Relaxed structures: amorphous As30Ge24S26Se20

A learned potential made each cell by melting and quenching, and DFT then relaxed it at 0 K.

A cell of the glass, with its volume free (As30Ge24S26Se20), relaxed in r2SCAN+rVV10:
100
Lattice="13.8159 0 0 0 13.8159 0 0 0 13.8159" pbc="T T T"
As 4.785 8.492 0.735
Se 11.51 1.597 0.757
S 8.173 2.78 0.956
S 4.513 2.972 1.034
S 7.203 6.197 1.172
As 6.738 9.806 1.312
Ge 3.069 10.143 1.332
S 9.847 10.805 1.357
Se 1.3 8.495 1.543
Se 13.405 11.895 1.481
As 0.788 2.893 1.83
As 1.921 0.721 1.904
Se 5.633 13.564 2.089
Ge 7.94 4.48 2.373
As 7.956 7.929 2.471
Ge 11.728 10.635 2.547
As 4.533 6.921 2.679
Ge 4.085 1.62 2.886
As 12.335 2.343 2.855
Se 11.96 8.328 3.116
Se 9.949 5.187 3.415
As 0.621 13.053 3.391
Ge 2.438 7.849 3.537
As 5.888 10.298 3.583
Ge 3.465 11.365 3.565
S 6.391 3.961 3.901
S 9.234 1.52 4.116
S 12.853 0.602 4.164
As 6.149 7.903 4.232
S 11.109 11.462 4.545
S 1.055 6.305 4.553
As 7.732 11.609 4.774
S 2.596 9.64 4.853
Ge 7.258 2.158 4.997
As 5.426 0.52 5.086
Ge 9.898 3.495 5.091
Ge 11.271 9.3 5.175
Se 2.135 2.816 5.557
Se 9.329 8.07 5.938
Se 12.025 3.694 6.102
Ge 2.173 5.153 6.117
S 4.223 5.965 6.321
As 13.465 9.251 6.259
Ge 7.967 9.928 6.549
S 1.749 12.407 6.55
Ge 3.903 1.643 6.733
As 6.766 12.883 6.679
As 4.829 11.328 6.754
As 8.146 3.505 6.872
S 5.844 9.329 7.13
Ge 13.678 11.464 7.447
Se 12.122 13.248 7.424
Se 12.449 7.934 7.933
S 9.361 1.925 7.983
S 1.07 5.108 8.076
As 2.435 0.015 8.158
Ge 11.135 3.268 8.275
Ge 4.915 5.167 8.299
S 2.454 8.487 8.255
Se 5.164 2.788 8.419
Se 7.046 6.196 8.533
Se 8.855 10.842 8.535
Ge 0.69 7.196 8.851
As 4.022 12.043 9.013
Se 10.527 5.368 9.197
S 12.726 2.49 9.615
Ge 2.348 10.258 9.631
S 0.17 10.855 9.639
Ge 12.553 0.261 9.657
As 6.334 8.124 9.875
As 8.833 8.814 9.886
S 6.789 0.235 10.113
Se 3.587 5.661 10.183
As 10.59 12.74 10.506
As 0.924 13.435 10.735
Ge 5.869 12.04 10.881
S 0.377 6.943 11.058
As 11.985 7.516 11.183
Ge 8.634 0.25 11.404
As 11.304 5.1 11.487
S 9.555 2.305 11.571
S 6.306 3.702 11.709
S 3.062 9.604 11.656
As 2.623 1.236 11.827
Ge 5.166 5.624 11.938
Se 8.506 10.071 11.931
S 6.585 7.339 11.998
As 4.113 13.112 12.437
Se 11.775 12.207 12.494
Ge 8.314 3.734 12.745
S 9.508 5.638 12.752
As 2.392 11.308 13.019
Ge 10.576 10.241 13.121
As 0.771 0.317 13.157
As 13.447 2.509 13.425
S 3.541 5.803 13.444
Se 7.884 13.099 13.441
Se 11.906 8.291 13.458
As 5.874 0.655 13.739
Ge 2.696 3.636 13.699

A cell of the glass, with its volume free (As30Ge24S26Se20), relaxed in r2SCAN+rVV10:
100
Lattice="14.0901 0 0 0 14.0901 0 0 0 14.0901" pbc="T T T"
As 9.226 6.569 0.159
As 10.54 4.474 0.27
As 3.589 10.349 0.425
Ge 5.26 6.344 0.5
Se 2.77 6.266 0.7
S 12.39 8.908 1.086
As 4.804 12.454 1.075
As 7.984 2.386 1.38
S 3.723 2.808 1.373
Ge 10.332 8.163 1.619
S 9.042 10.052 1.691
As 12.53 13.82 1.683
As 1.507 11.916 2.04
Ge 5.803 3.362 2.121
Se 13.218 1.987 2.359
Se 9.495 3.96 2.4
As 4.363 9.253 2.485
S 5.74 5.614 2.555
Se 10.346 13.552 2.594
As 3.219 13.535 2.724
S 0.178 6.897 3.015
As 5.809 11.225 3.049
Ge 10.632 11.131 3.239
As 13.526 12.194 3.239
As 12.84 8.752 3.327
As 2.377 10.236 3.68
S 5.39 1.906 3.842
Se 10.719 7.642 3.897
As 12.126 2.111 4.465
As 3.938 12.002 4.575
As 11.692 4.519 4.697
Ge 13.873 5.638 4.796
Se 1.601 3.981 4.974
S 9.11 11.245 4.998
Se 8.432 3.629 5.425
Se 7.19 7 5.598
Ge 13.731 12.908 5.587
Ge 6.414 2.533 5.715
Ge 0.077 2.264 5.823
S 1.249 0.361 6.096
As 6.585 9.297 6.074
S 3.646 7.194 6.304
S 12.257 9.778 6.277
As 0.234 10.632 6.381
S 0.122 6.819 6.636
Ge 10.65 11.38 6.561
Se 11.726 13.505 6.732
Se 4.774 3.785 6.892
Ge 5.475 6.028 6.916
Se 6.542 0.515 6.967
Ge 11.361 4.067 7.133
As 4.275 9.167 7.124
Ge 9.573 2.203 7.223
Ge 1.488 5.145 7.422
S 11.008 6.181 7.835
Se 13.61 3.228 7.972
As 8.153 9.063 8.106
Se 9.486 11.052 8.571
Ge 0.406 10.972 8.796
S 5.704 6.254 9.11
Ge 6.875 1.449 9.166
Se 8.375 3.237 9.16
S 1.267 8.937 9.264
As 2.145 12.633 9.291
Ge 5.067 8.377 9.367
S 6.811 9.702 9.792
As 0.281 0.045 9.982
S 4.913 2.228 10.001
Ge 10.799 6.052 10.031
As 7.634 13.448 10.281
Se 12.683 11.237 10.37
S 8.733 6.53 10.723
Se 5.424 12.684 10.762
Se 11.502 3.925 10.884
As 1.576 1.86 11.035
Se 1.242 5.553 11.042
Se 11.975 7.762 11.127
Ge 2.066 9.5 11.273
Ge 4.836 0.722 11.626
As 4.011 8.11 11.571
As 2.223 11.904 11.659
As 13.911 12.611 11.888
Ge 13.482 4.417 12.087
Ge 9.832 7.828 12.219
S 8.936 9.825 12.273
Ge 7.999 0.04 12.621
S 2.866 0.883 12.644
Se 13.974 2.177 12.705
S 9.805 1.363 12.872
As 5.379 9.714 12.887
S 5.408 4.743 13.037
S 0.676 8.929 12.976
Ge 1.031 6.772 13.075
As 8.617 3.287 13.224
S 6.203 1.211 13.322
As 3.334 3.997 13.647
Ge 9.99 11.251 13.843
S 13.434 5.618 13.99
S 7.93 12.403 13.975
S 6.493 8.113 14.051

A cell of the glass, with its volume free (As30Ge24S26Se20), relaxed in r2SCAN+rVV10:
100
Lattice="13.9492 0 0 0 13.9492 0 0 0 13.9492" pbc="T T T"
S 0.092 5.467 0.153
As 13.417 11.044 0.167
As 12.008 1.959 0.266
Ge 7.886 13.827 0.36
Se 3.555 10.107 0.475
As 8.038 7.795 0.808
As 6.74 1.94 0.877
As 13.558 0.149 1.026
As 9.196 5.637 1.138
S 12.073 12.431 1.372
Ge 4.611 8.207 1.472
Ge 5.338 11.239 1.638
S 11.413 3.128 2.058
As 1.159 8.347 2.123
S 9.292 13.925 2.125
S 10.803 6.936 2.166
Se 2.926 6.709 2.26
Ge 2.662 2.93 2.702
Se 4.503 13.149 2.717
As 7.574 6.483 2.822
As 7.961 1.594 2.971
Se 5.92 9.404 3.082
Se 0.127 0.711 3.275
Ge 12.996 2.775 3.616
S 12.331 9.414 3.657
Se 0.797 4.31 3.835
As 4.71 3.991 3.852
Ge 13.602 7.492 3.912
As 2.382 9.657 3.899
As 9.487 7.544 3.974
Ge 6.457 13.756 4.013
Se 1.329 11.766 4.089
S 7.791 11.892 4.231
Se 3.869 1.887 4.648
As 10.28 5.312 4.688
Ge 13.244 10.969 5.002
S 11.737 12.584 5.151
S 11.55 2.582 5.4
Ge 12.206 6.43 5.673
S 4.793 6.985 5.674
As 1.28 8.351 5.748
As 3.676 5.008 5.83
Se 7.325 3.389 6.045
Se 5.827 13.743 6.337
As 7.489 12.014 6.454
Se 0.903 1.733 6.625
Ge 8.921 4.983 6.755
As 9.805 9.993 6.841
Ge 12.973 3.128 7.007
S 13.617 5.284 7.003
Ge 3.435 8.167 6.977
Ge 11.824 8.492 7.045
Se 4.174 10.385 7.001
As 13.907 9.879 7.123
S 9.167 13.443 7.135
Ge 5.36 3.958 7.349
Se 7.9 7.07 7.332
As 11.011 12.163 7.274
As 13.924 0.221 8.304
As 2.045 12.812 8.343
S 4.34 2.107 8.377
As 5.762 10.033 8.838
S 9.707 4.104 8.938
S 3.1 7.31 8.986
Se 11.541 7.213 9.053
Ge 11.742 3.048 9.224
Ge 2.192 3.425 9.187
Ge 9.247 7.723 9.216
Se 9.193 10.076 9.185
S 6.155 4.733 9.334
S 7.374 1.122 9.619
As 1.577 10.808 9.819
Ge 5.803 2.631 10.048
As 5.013 7.983 10.049
S 11.013 1.11 10.08
As 0.838 1.489 10.276
As 13.099 10.881 10.316
As 2.815 0.027 10.436
S 0.474 5.611 10.377
S 4.661 10.083 10.804
Ge 9.013 1.411 11.128
Ge 12.878 4.163 11.149
Ge 9.46 4.86 11.156
Se 8.258 6.937 11.221
Ge 3.045 3.581 11.605
As 13.03 8.694 11.568
As 2.023 12.13 11.916
S 5.033 2.597 12.099
S 11.34 5.531 12.113
As 13.547 12.544 12.092
S 8.547 3.208 12.427
S 3.39 5.688 12.435
Ge 1.273 6.312 12.388
S 1.214 8.545 12.433
Se 9.355 13.455 12.43
S 1.897 2.392 13.226
Ge 13.844 3.362 13.272
Se 11.712 9.54 13.378
Se 5.96 6.946 13.885
Se 6.953 11.641 13.918

A cell of the glass, with its volume free (As30Ge24S26Se20), relaxed in r2SCAN+rVV10:
100
Lattice="13.8617 0 0 0 13.8617 0 0 0 13.8617" pbc="T T T"
Se 13.194 0.699 0.021
As 11.568 4.165 0.237
S 8.094 1.748 0.493
As 7.099 8.86 0.654
Ge 0.12 9.964 0.702
As 4.735 3.611 0.79
S 2.035 6.159 0.9
As 11.345 1.812 1.044
Ge 7.155 13.655 1.117
Se 5.923 6.78 1.195
As 5.225 10.44 1.171
Se 8.826 12.044 1.331
S 12.338 11.261 1.45
S 10.054 6.837 1.657
As 0.531 3.595 1.787
Se 2.416 12.307 1.778
As 9.782 4.651 1.928
As 13.338 5.704 2.576
S 0.791 8.961 2.605
S 5.941 0.045 3.02
As 12.78 2.155 3.041
As 2.921 5.863 3.005
As 7.484 9.287 3.048
As 2.551 3.414 3.212
Ge 2.207 10.525 3.389
As 5.886 7.401 3.503
Se 4.711 9.725 3.523
As 11.646 4.299 3.696
Ge 9.422 7.63 3.722
Se 9.429 1.004 4.005
S 8.114 5.708 4.349
As 0.911 6.211 4.491
Ge 7.385 0.002 4.732
S 5.354 3.839 4.803
Se 11.138 11.646 4.837
S 3.207 0.713 4.876
As 1.269 3.866 5.288
S 7.578 11.696 5.357
Se 1.079 11.944 5.386
Ge 4.703 2.002 5.889
Ge 4.62 5.637 6.019
S 12.592 1.061 6.186
Ge 10.347 1.212 6.185
Ge 11.136 4.795 6.207
S 6.99 8.543 6.182
Ge 12.77 12.663 6.189
Ge 8.02 6.556 6.4
Se 2.716 8.39 6.412
S 6.594 1.015 6.55
Ge 9.48 11.785 6.504
S 13.034 9.048 6.624
Se 10.31 6.929 6.872
Ge 2.331 13.808 6.931
Se 9.585 3.264 7.112
S 4.088 12.275 7.144
As 2.668 4.58 7.225
Ge 1.141 10.094 7.387
S 12.968 4.891 7.497
S 9.487 13.68 7.686
Se 3.702 2.546 7.978
Se 6.771 5.42 8.088
S 9.664 10.182 8.064
As 6.319 9.14 8.249
Ge 11.908 10.018 8.259
Ge 3.936 8.461 8.431
Se 12.759 12.234 8.531
Ge 4.263 12.005 9.314
As 11.76 2.018 9.557
Ge 12.168 4.446 9.58
As 7.297 7.316 9.569
Se 3.643 6.442 9.715
S 12.402 8.651 9.937
Se 6.586 12.322 9.857
S 8.327 2.146 9.958
As 3.108 10.011 10.163
Se 0.071 1.51 10.377
S 10.402 5.507 10.476
S 0.172 5.103 10.636
Se 3.326 13.735 10.678
As 6.292 2.386 10.873
As 5.385 7.028 11.217
Ge 5.627 0.068 11.315
As 10.045 1.718 11.419
As 5.01 9.528 11.679
S 13.107 11.69 11.761
As 2.741 3.383 11.917
Ge 12.038 9.727 11.864
As 0.26 3.316 12.015
Ge 10.012 4.053 12.168
S 9.899 9.977 12.363
Ge 9.456 12.276 12.728
S 8.028 4.904 12.878
Ge 6.707 3.107 13.182
S 13.184 8.343 13.236
As 3.573 5.38 13.272
Ge 11.882 12.554 13.488
Se 5.429 12.978 13.498
As 2.004 11.197 13.561
Se 3.269 1.905 13.737
As 3.564 9.201 13.716

A cell of the glass, with its volume free (As30Ge24S26Se20), relaxed in r2SCAN+rVV10:
100
Lattice="13.9265 0 0 0 13.9265 0 0 0 13.9265" pbc="T T T"
As 2.631 4.216 0.028
As 9.092 12.884 0.051
As 0.541 2.835 0.209
As 1.05 11.313 0.427
As 6.266 5.888 0.535
As 8.494 1.346 0.621
Ge 5.189 8.898 0.603
S 10.08 5.397 0.766
As 13.005 12.809 0.862
S 3.579 2.393 1.029
Ge 7.527 9.451 1.229
S 11.439 11.539 1.831
As 5.585 12.303 1.878
As 1.845 5.565 2.021
As 7.988 11.748 1.953
S 10.148 1.77 2.15
S 4.049 8.215 2.416
Ge 10.298 6.987 2.479
As 0.426 3.556 2.624
As 2.324 12.852 2.738
As 0.128 0.134 2.808
Se 6.546 2.164 3.042
S 12.546 6.634 3.013
S 0.346 9.766 2.962
Ge 2.646 2.622 3.07
S 7.625 8.485 3.304
Se 3.785 4.837 3.383
Ge 8.814 2.704 3.689
Ge 5.542 9.036 3.87
S 5.138 11.282 3.883
Se 8.902 5.108 4.055
Ge 11.511 11.721 4.068
Ge 3.438 0.574 4.244
Ge 12.878 8.468 4.238
As 1.388 11.184 4.429
S 9.713 12.907 4.703
Se 10.846 9.568 4.77
As 2.035 7.571 4.883
As 13.496 12.865 4.902
As 5.823 0.873 4.963
As 3.19 5.551 5.698
Se 9.493 2.115 5.869
Se 1.412 3.93 5.924
S 5.337 8.102 5.873
As 5.25 3.022 6.161
S 2.453 0.348 6.252
Ge 9.604 4.462 6.297
As 13.905 7.694 6.308
S 11.8 5.008 6.542
As 3.254 9.021 6.512
Ge 9.34 12.139 6.789
Ge 3.051 2.387 6.935
Se 12.692 1.652 7.326
Se 0.367 9.908 7.256
As 8.513 9.853 7.293
S 7.789 13.68 7.281
Se 8.295 5.49 7.894
As 11.188 8.042 8.027
Se 11.29 12.062 8.081
Ge 12.599 3.857 8.307
Ge 5.951 4.417 8.307
S 3.096 7.749 8.408
Se 6.472 10.356 8.465
As 0.889 4.849 8.902
Ge 6.843 12.625 8.97
Ge 0.119 0.959 9.108
As 10.258 9.997 9.106
As 1.993 2.585 9.15
Ge 1.099 8.623 9.194
S 0.973 12.828 9.16
S 4.827 13.58 9.281
As 12.914 7.192 9.422
Se 7.157 2.616 9.763
S 11.365 3.759 10.178
Se 4.281 4.922 10.479
S 8.39 13.099 10.495
Ge 5.256 1.362 10.657
S 12.921 0.91 11.049
Se 2.04 9.795 11.042
As 3.386 2.926 11.197
S 0.809 4.983 11.172
Ge 0.026 12.865 11.208
Se 8.576 5.89 11.316
S 12.506 11.185 11.501
As 11.787 7.299 11.618
Ge 12.572 4.937 11.716
Ge 7.865 3.716 11.877
Se 6.147 10.768 12.179
Ge 7.284 12.827 12.386
Se 9.564 2.168 12.533
Ge 0.162 9.948 12.52
Se 1.742 13.054 12.844
Se 5.677 0.587 12.866
S 5.054 7.225 13.036
Se 13.325 7.915 13.392
S 6.311 3.861 13.526
Ge 8.51 6.515 13.619
S 12.67 4.187 13.845
S 9.11 8.673 13.772
As 4.415 11.082 13.832

A cell of the glass, with its volume free (As30Ge24S26Se20), relaxed in r2SCAN+rVV10:
100
Lattice="13.9929 0 0 0 13.9929 0 0 0 13.9929" pbc="T T T"
Ge 4.62 3.217 0.175
As 12.576 6.81 0.417
As 9.29 7.828 0.403
As 13.579 1.98 0.648
S 2.277 6.672 0.705
Se 6.953 2.102 0.998
As 3.227 1.298 1.095
S 10.567 6.073 1.206
Ge 12.346 11.894 1.217
Se 10.014 11.183 1.261
As 4.086 9.724 1.63
Se 13.943 4.082 1.827
Se 0.142 10.372 1.873
S 3.527 3.253 2.174
As 8.185 3.866 2.235
As 10.291 2.501 2.26
Ge 3.589 7.421 2.363
Ge 13.018 8.303 2.357
As 6.291 10.123 2.629
As 0.057 0.743 2.743
Se 5.5 6.125 2.713
S 12.094 13.555 2.714
As 7.873 13.507 2.825
As 6.088 1.223 3.117
As 11.006 9.097 3.489
S 3.883 12.702 3.673
As 13.558 2.98 3.923
S 13.951 6.909 3.945
As 9.43 1.036 4.073
Se 11.225 3.55 4.222
Se 8.472 6.581 4.188
Ge 2.157 7.174 4.312
As 7.612 2.755 4.424
Ge 7.168 8.558 4.38
As 5.147 11.085 4.649
As 10.752 7.017 4.778
Ge 7.241 12.303 4.848
Ge 5.165 5.27 5.06
Se 0.706 12.243 5.177
S 2.86 5.362 5.372
As 8.648 10.304 5.453
Se 2.709 1.596 5.588
Se 2.354 9.134 5.621
Ge 12.07 9.918 5.564
Ge 2.82 13.221 5.585
Se 5.51 7.865 6.014
Se 11.329 12.111 6.189
S 7.209 13.969 6.401
Ge 0.18 9.061 6.546
S 13.048 1.121 6.632
As 10.843 8.276 6.93
As 13.407 12.887 7.115
Ge 1.074 1.761 7.32
Se 3.885 12.103 7.441
As 12.931 7.155 7.598
Se 7.877 10.386 7.725
Se 0.78 4.024 7.871
Se 8.291 3.318 8.03
Ge 6.796 8.311 8
Ge 5.701 13.534 7.984
S 5.068 1.622 8.495
S 8.426 6.883 8.478
S 0.391 10.233 8.481
Se 5.202 5.024 8.583
S 2.281 6.984 8.779
S 10.2 0.282 9.018
S 1.555 0.39 9.067
Ge 7.443 5.077 9.408
As 13.012 8.724 9.533
S 5.374 8.751 9.659
S 6.836 12.552 9.658
Ge 9.251 2.123 9.85
Ge 4.26 6.81 9.765
As 12.287 0.196 9.883
Ge 3.423 1.287 9.953
As 11.113 3.694 10.121
Ge 0.69 3.529 10.202
Ge 0.895 7.442 10.47
S 2.835 3.232 10.828
As 12.767 2.256 11.234
As 10.724 7.04 11.27
Ge 6.344 13.831 11.402
Se 7.448 1.964 11.493
S 10.013 11.56 11.54
Se 0.171 5.439 11.585
S 4.106 13.964 11.638
As 7.847 5.108 11.91
S 4.252 6.062 11.852
S 1.81 8.912 11.893
As 8.42 7.532 12.014
Ge 11.546 13.164 11.991
As 10.337 4.748 12.202
Ge 3.299 7.699 13.012
As 11.344 8.571 13.155
S 13.265 12.416 13.224
S 10.217 0.445 13.3
Se 6.77 12.505 13.368
Ge 9.143 12.472 13.389
S 1.535 1.722 13.582
S 4.964 9.022 13.656
